Relaxed structures: P42/mnm RuO2(110) on I41/amd Mo2N(001)

2 cells of RuO2(110) on 2 of Mo2N(001), with [1-10] along [110]; the film is strained by −3.3% and −4.8% in the plane and +1.7% along its normal. The learned potential PET-MAD placed the film on the substrate, for up to three pairs of terminations. DFT then relaxed up to 6 Å on each side of the interface, with the rest of the substrate held and the rest of the film rigid, and the same atoms of each slab alone.

The interface (24 Mo, 12 N, 32 O and 16 Ru atoms), relaxed in r2SCAN+rVV10:
84
Lattice="4.2552 4.2552 0 -4.2552 4.2552 0 0 0 38.4" pbc="T T F"
N -0.026 2.052 7.424
N -0.026 6.308 7.424
Mo -2.152 2.256 7.719
Mo 2.103 2.256 7.719
Mo -0.014 4.224 7.766
Mo -0.014 8.479 7.766
Mo -2.152 4.263 9.476
Mo 2.103 4.263 9.476
Mo -0.029 2.08 9.593
Mo -0.03 6.335 9.593
N 2.089 2.107 9.716
N 2.089 6.362 9.716
Mo -0.034 4.277 11.52
Mo 4.222 4.277 11.52
N -2.178 4.256 11.602
N 2.078 4.256 11.602
Mo -2.11 2.131 11.786
Mo -2.11 6.386 11.786
Mo -0.008 2.134 13.448
Mo -0.037 6.38 13.423
N -4.244 4.25 13.633
N 0.015 4.259 13.614
Mo 2.157 4.248 13.704
Mo -2.114 4.264 13.68
Mo -2.114 6.38 15.416
N 0.035 6.381 15.477
N 0.02 2.135 15.56
Mo -2.109 2.14 15.676
Mo 0.131 4.29 15.732
Mo 0.02 8.477 15.763
Mo 2.141 4.198 17.442
N 2.145 2.17 17.454
Mo -0.203 2.152 17.579
Mo -2.094 4.434 17.623
Mo 0.01 6.359 17.582
N 2.036 6.292 17.848
O 0.668 0.859 18.973
O -0.68 3.719 18.963
O 1.892 4.063 19.513
O -0.325 6.245 19.59
Ru 0.528 2.727 20.289
Ru 3.766 3.915 20.33
Ru -1.693 4.889 20.283
Ru 1.587 5.946 20.335
O -2.91 3.538 20.735
O -0.816 1.505 20.759
O 1.629 1.752 21.549
O -0.408 3.99 21.481
O 3.406 3.531 22.178
O 1.31 5.686 22.205
O -0.522 1.748 23.354
Ru -0.741 3.646 23.44
O -2.639 3.861 23.351
Ru 1.377 1.506 23.475
Ru 2.429 4.678 23.469
Ru 0.297 6.809 23.468
O 1.134 3.388 23.569
O -0.996 5.519 23.576
O 3.502 3.627 24.738
O 1.374 5.755 24.738
O 1.372 1.498 25.402
O -0.756 3.626 25.402
Ru 0.308 2.562 26.65
Ru -1.819 4.689 26.65
O -0.998 1.256 26.691
O -3.126 3.384 26.691
Ru 3.499 3.626 26.716
O 1.615 3.869 26.68
Ru 1.371 5.754 26.716
O -0.513 5.996 26.68
O 1.377 1.504 27.896
O -0.75 3.632 27.896
O 3.491 3.619 28.667
O 1.364 5.747 28.667
Ru 1.367 1.493 29.773
Ru -0.76 3.621 29.773
O -0.514 1.74 29.923
O 1.123 3.376 29.947
O -2.642 3.867 29.923
O -1.005 5.503 29.947
Ru 2.428 4.689 30
Ru 0.3 6.816 30
O 3.5 3.634 31.147
O 1.372 5.761 31.147

The strained slab of P42/mnm RuO2(110) alone (32 O and 16 Ru atoms), relaxed in r2SCAN+rVV10:
48
Lattice="4.2552 4.2552 0 -4.2552 4.2552 0 0 0 25.6" pbc="T T F"
O -0.814 3.626 6.591
O 1.223 1.408 6.782
O 3.006 5.322 7.72
O 0.882 7.447 7.72
Ru 0.042 2.433 7.832
Ru -2.008 4.482 7.832
Ru 3.261 3.447 8.101
O 1.381 3.698 8.15
Ru 1.139 5.58 8.121
O -0.742 5.822 8.15
O 1.092 1.278 9.16
O -1.024 3.416 9.21
O 3.399 3.584 9.957
O 1.27 5.711 9.966
Ru 1.228 1.413 11.101
O 0.998 3.302 11.091
Ru -0.897 3.544 11.143
O -1.139 5.438 11.091
O -0.651 1.657 11.218
O -2.783 3.79 11.218
Ru 2.302 4.614 11.227
Ru 0.173 6.743 11.227
O 3.355 3.54 12.461
O 1.227 5.667 12.461
O 1.225 1.41 13.125
O -0.903 3.538 13.125
O -1.145 1.169 14.414
Ru 0.161 2.474 14.372
O -3.273 3.296 14.414
Ru 3.352 3.538 14.439
O 1.468 3.781 14.403
Ru -1.966 4.602 14.372
Ru 1.224 5.666 14.439
O -0.66 5.909 14.403
O 1.23 1.417 15.619
O -0.897 3.544 15.619
O 3.344 3.532 16.389
O 1.217 5.659 16.389
Ru 1.22 1.406 17.495
Ru -0.907 3.533 17.495
O -0.661 1.652 17.645
O -2.789 3.78 17.645
O 0.976 3.288 17.67
Ru 2.281 4.601 17.723
O -1.152 5.415 17.67
Ru 0.153 6.729 17.723
O 3.353 3.546 18.87
O 1.225 5.674 18.87
